Relaxed structures: In0.0625Ga0.9375As/GaAs0.75Sb0.25 on GaAs(001)

Each layer is strained to the substrate's lattice, and an alloy is one quasirandom cell.

A superlattice of the two layers (As42Ga46In2Sb6), relaxed in r2SCAN:
96
Lattice="7.9917 0 0 0 7.9917 0 0 0 34.7094" pbc="T T T"
Ga 7.988 3.989 0.64
Ga 4.002 3.906 0.746
In 0.022 7.991 0.68
Ga 3.972 0.086 0.79
As 1.975 3.977 2.123
As 6.019 3.976 2.13
As 5.931 0.017 2.217
As 2.06 0.019 2.259
Ga 1.987 2.029 3.616
Ga 6.005 2.014 3.602
Ga 2.01 5.965 3.58
Ga 5.981 5.976 3.569
As 3.999 2.016 5.004
As 7.989 2.003 5.028
As 3.998 5.977 4.999
As 7.989 5.989 4.985
Ga 3.996 0 6.407
Ga 3.998 3.997 6.411
Ga 7.99 4.005 6.425
Ga 0 7.983 6.421
As 2.014 3.999 7.817
As 5.977 4 7.817
As 2.002 7.989 7.837
As 5.99 7.989 7.837
Ga 2.014 2.012 9.238
Ga 5.976 2.015 9.235
Ga 2.016 5.98 9.242
Ga 5.975 5.978 9.24
As 7.989 2.088 10.605
As 7.989 5.905 10.606
As 3.997 2 10.685
As 3.997 5.992 10.684
In 7.977 0 12.115
Ga 0.002 3.997 12.111
Ga 3.994 3.999 12.11
Ga 4.002 7.989 12.102
As 2.003 4 13.543
As 5.989 4 13.537
As 2.094 7.988 13.59
As 5.891 7.988 13.628
Ga 2.033 1.995 14.964
Ga 5.961 2.019 14.984
Ga 2.017 5.998 14.98
Ga 5.972 5.972 15.001
As 0.011 1.978 16.333
As 3.988 2.004 16.43
As 0.009 6.012 16.384
As 3.984 5.99 16.433
Ga 0.069 3.968 17.728
Ga 7.985 0.028 17.814
Ga 3.921 3.997 17.824
Ga 4.004 0.001 17.863
As 1.977 0.022 19.238
As 1.962 3.971 19.244
As 6.019 0.031 19.293
Sb 6.025 3.985 19.307
Ga 1.925 5.995 20.604
Ga 1.99 1.992 20.701
Ga 6.109 6.098 20.771
Ga 6.001 1.916 20.855
As 0.055 1.981 22.202
As 3.941 1.977 22.198
As 0.08 6.011 22.191
Sb 3.958 6.004 22.188
Ga 0.108 0 23.627
Ga 0.09 3.995 23.609
Ga 3.885 0.083 23.711
Ga 3.904 3.903 23.689
As 1.973 0.015 25.17
Sb 6.013 0.011 25.171
As 1.978 3.981 25.169
Sb 6.011 3.981 25.18
Ga 1.978 1.981 26.602
Ga 1.992 6.011 26.583
Ga 6.011 1.992 26.801
Ga 5.994 5.996 26.782
As 0.06 1.979 28.111
As 3.938 1.971 28.09
As 0.056 6.013 28.112
As 3.935 6.022 28.092
Ga 3.879 3.996 29.446
Ga 0.109 3.983 29.477
Ga 0.032 0.017 29.565
Ga 3.967 0.001 29.572
Sb 5.976 3.984 30.935
As 1.99 0.014 31.024
As 6.006 0.024 30.976
As 2.007 3.975 30.981
Ga 1.948 5.974 32.376
Ga 6.064 6.071 32.429
Ga 5.968 1.936 32.51
Ga 2.017 2.01 32.46
As 0.021 5.918 33.848
As 0.008 2.068 33.85
As 3.982 1.976 33.962
Sb 3.991 6.012 33.959
